Relaxed point defects in Sr2TlScV2O10 (P-1)

Each is one defect in a periodic cell, named by the atoms that it adds and removes. Nearby atoms may have rearranged, and its site needn't be the most stable one. Unless it was free, the lattice is the bulk crystal's, which may come from another functional.

One O vacancy (O49Sc5Sr10Tl5V10), relaxed in r2SCAN:
79
Lattice="0.2991 -7.8048 6.8206 -10.0594 -5.7496 0.0266 -10.937 -15.1742 -6.7662" pbc="T T T"
O -14.398 -16.574 -5.958
V -15.904 -16.843 -5.118
Sr -12.637 -14.857 -4.993
Sr -16.965 -20.582 -4.86
O -18.832 -19.068 -4.925
O -11.817 -12.528 -4.355
O -15.849 -18.343 -4.328
O -10.336 -15.809 -3.904
O -16.219 -15.707 -3.885
Tl -13.743 -19.081 -3.357
Tl -15.518 -13.355 -3.365
Tl -9.769 -13.394 -2.993
O -17.153 -22.461 -2.798
O -13.073 -16.678 -2.835
O -8.877 -10.879 -2.817
O -11.615 -19.832 -2.38
O -13.335 -14.023 -2.379
O -17.44 -19.835 -2.333
Sr -12.484 -11.682 -1.886
Sr -10.622 -17.558 -1.808
Sr -16.561 -17.49 -1.821
O -6.427 -7.577 -1.671
O -18.847 -24.853 -1.56
V -17.449 -21.328 -1.563
V -11.575 -21.332 -1.593
O -14.697 -19.038 -1.629
V -13.317 -15.538 -1.61
V -9.204 -9.776 -1.587
O -13.086 -21.581 -0.759
O -8.934 -15.811 -0.78
O -10.729 -10.118 -0.793
O -14.806 -15.792 -0.741
O -11.901 -15.635 -0.62
O -3.704 -4.176 -0.578
O -20.309 -27.198 -0.485
O -16.1 -21.444 -0.505
O -7.851 -9.896 -0.532
Sc -14.481 -20.106 0.049
Sc -6.209 -8.599 0.05
Sc -2.068 -2.869 0.012
Sc -10.313 -14.451 0.102
Sc -18.669 -25.917 0.225
O -8.737 -13.08 0.548
O -12.872 -18.759 0.621
O -11.741 -12.921 0.649
O -10.477 -7.352 0.578
O -4.575 -7.28 0.603
O -16.974 -24.572 0.679
O -10.006 -18.596 0.843
O -5.859 -12.894 0.808
O -7.619 -7.153 0.823
V -7.369 -13.182 1.62
V -9.131 -7.474 1.646
V -3.172 -7.402 1.569
O -14.252 -21.167 1.736
V -11.515 -18.853 1.677
O -10.113 -15.43 1.727
O -6 -9.658 1.737
O -1.843 -3.938 1.683
Sr -8.245 -17.006 1.922
Sr -10.061 -11.235 1.861
Sr -4.164 -11.206 1.889
O -3.107 -8.915 2.338
O -7.298 -14.676 2.409
O -9.064 -8.986 2.415
O -7.674 -12.053 2.848
O -3.386 -6.294 2.833
O -11.828 -17.712 2.919
Tl -11.095 -15.402 3.462
Tl -6.965 -9.673 3.473
O -10.386 -13.046 3.966
O -4.489 -13.023 4.001
O -8.987 -16.075 4.442
O -4.827 -10.389 4.426
Sr -3.851 -8.076 4.941
Sr -7.976 -13.819 5
O -2.017 -9.615 5.147
V -4.79 -11.881 5.232
O -6.274 -12.164 6.098
